Relaxed point defects in Ag2CdSnSe2S2 (C2)

Each is one defect in a periodic cell, named by the atoms that it adds and removes. Nearby atoms may have rearranged, and its site needn't be the most stable one. Unless it was free, the lattice is the bulk crystal's, which may come from another functional.

One interstitial Mg atom (Ag12Cd6MgS12Se12Sn6, charge +2), loosely relaxed in r2SCAN+rVV10:
49
Lattice="4.1672 -8.7172 5.3122 4.1672 8.7172 5.3122 -5.0877 0 10.513" pbc="T T T"
S 0.658 1.391 2.036
Ag 1.545 -2.943 3.761
Ag 1.649 2.808 3.816
Se -0.431 -1.363 4.554
Se 2.16 -4.283 6.067
Se 1.982 1.544 6.085
Ag -0.043 -0.096 6.807
S 4.644 -1.485 7.235
S -1.942 1.468 7.252
S 4.781 4.359 7.256
Sn 2.882 -8.66 7.933
Sn 2.871 3.043 7.954
Sn 2.759 -2.826 8.174
S 0.895 -1.424 8.687
S 0.953 4.324 8.684
Ag -0.997 -3.052 9.017
Ag 5.799 -0.17 9.095
Ag -0.883 2.686 9.123
Se -2.971 -1.409 9.784
Se 3.779 1.48 9.751
Se 3.755 -4.344 9.902
Cd 1.625 -5.793 10.564
Cd 1.626 0.197 10.561
Cd 1.625 5.919 10.565
Se -0.508 -4.351 11.232
Se 6.214 -1.416 11.348
Se -0.528 1.471 11.38
Ag -2.556 -0.172 12.042
Ag 4.12 2.682 12.018
Ag 4.233 -3.055 12.124
S 2.349 -1.419 12.446
S 2.293 4.327 12.45
Sn 0.488 -2.825 12.954
Sn 0.364 -8.657 13.192
Sn 0.374 3.042 13.171
S -1.398 -1.488 13.898
S 5.19 1.465 13.88
S -1.537 4.353 13.876
Ag 3.284 -0.093 14.327
Se 1.267 1.55 15.045
Se 1.095 -4.278 15.064
Cd -0.915 -6.043 15.82
Mg -0.919 -2.871 15.823
Cd -0.919 0.405 15.82
Cd -0.921 5.907 15.82
Se 3.678 -1.368 16.577
Ag 1.586 2.807 17.315
Ag 1.693 -2.943 17.379
S 2.587 1.391 19.094

One interstitial Mg atom (Ag12Cd6MgS12Se12Sn6), loosely relaxed in r2SCAN+rVV10:
49
Lattice="4.1672 -8.7172 5.3122 4.1672 8.7172 5.3122 -5.0877 0 10.513" pbc="T T T"
S 0.67 1.37 1.94
Ag 1.5 2.854 3.771
Ag 1.588 -3.129 3.864
Se -0.285 -1.297 4.499
Cd 4.009 -5.949 5.313
Cd 4.025 5.88 5.306
Mg 4.236 -2.777 5.486
Se 2.091 1.495 5.995
Se 2.237 -4.165 6.206
Ag 0.039 -0.062 6.822
S 5.358 -1.209 6.855
S -1.962 1.445 7.271
S 4.708 4.348 7.268
Sn 2.896 -8.644 7.905
Sn 2.837 2.963 7.946
Sn 2.921 -2.289 8.418
S 0.977 4.306 8.719
S 0.519 -1.414 8.813
Ag -1.12 -3.227 9.075
Ag 5.685 -0.281 9.129
Ag -0.901 2.692 9.118
Se -3.08 -1.5 9.809
Se 3.666 1.408 9.792
Se 3.615 -4.45 9.91
Cd 1.433 0.158 10.545
Cd 1.808 5.969 10.496
Cd 1.558 -5.836 10.574
Se -0.583 -4.417 11.313
Se 6.101 -1.455 11.413
Se -0.635 1.516 11.428
Ag 4.273 2.76 11.949
Ag 4.13 -3.227 12.097
Ag -2.586 -0.296 12.066
S 2.301 -1.463 12.417
S 2.328 4.326 12.361
Sn 0.437 -2.846 12.985
Sn 0.377 3.112 13.117
Sn 0.358 -8.68 13.226
S 5.17 1.433 13.848
S -1.588 4.329 13.85
S -1.409 -1.513 13.937
Ag 3.184 -0.073 14.251
Se 1.041 -4.343 15.028
Se 1.391 1.766 15.002
Cd -0.706 0.467 15.778
Se 3.884 -1.31 16.474
Ag 2.032 -3.033 17.187
Ag 1.517 2.772 17.479
S 2.548 1.303 19.173

One interstitial Mg atom (Ag12Cd6MgS12Se12Sn6, charge +1, atomic moments summing to 0.7 μB), relaxed in r2SCAN+rVV10:
49
Lattice="4.1672 -8.7172 5.3122 4.1672 8.7172 5.3122 -5.0877 0 10.513" pbc="T T T"
S 0.675 1.386 1.995
Ag 1.541 -2.976 3.778
Ag 1.669 2.813 3.785
Se -0.38 -1.312 4.552
Cd 4.128 -6.028 5.283
Mg 4.177 -2.867 5.345
Cd 4.114 5.91 5.293
Se 2.186 -4.298 6.029
Se 2.051 1.523 6.048
Ag -0.036 -0.009 6.811
S 4.823 -1.412 7.141
S 4.744 4.366 7.246
S -1.981 1.494 7.272
Sn 2.894 -8.637 7.927
Sn 2.865 3.013 7.952
Sn 2.777 -2.716 8.247
S 0.726 -1.356 8.722
S 0.97 4.302 8.726
Ag -1.002 -3.108 9.043
Ag -0.859 2.646 9.143
Ag 5.756 -0.226 9.163
Se -3.003 -1.448 9.773
Se 3.736 1.449 9.767
Se 3.765 -4.461 9.952
Cd 1.692 5.952 10.544
Cd 1.604 -5.79 10.563
Cd 1.546 0.194 10.552
Se -0.542 -4.375 11.266
Se 6.171 -1.45 11.409
Se -0.58 1.474 11.431
Ag 4.169 2.72 11.992
Ag 4.192 -3.154 12.132
Ag -2.599 -0.263 12.052
S 2.348 -1.443 12.413
S 2.31 4.343 12.423
Sn 0.48 -2.828 12.959
Sn 0.357 -8.675 13.187
Sn 0.38 3.079 13.153
S -1.546 4.381 13.833
S -1.378 -1.482 13.912
S 5.185 1.466 13.869
Ag 3.215 -0.041 14.256
Se 1.089 -4.302 15.039
Se 1.318 1.663 15.054
Cd -0.799 0.402 15.854
Se 3.744 -1.331 16.502
Ag 1.787 -2.922 17.285
Ag 1.561 2.806 17.426
S 2.559 1.32 19.121
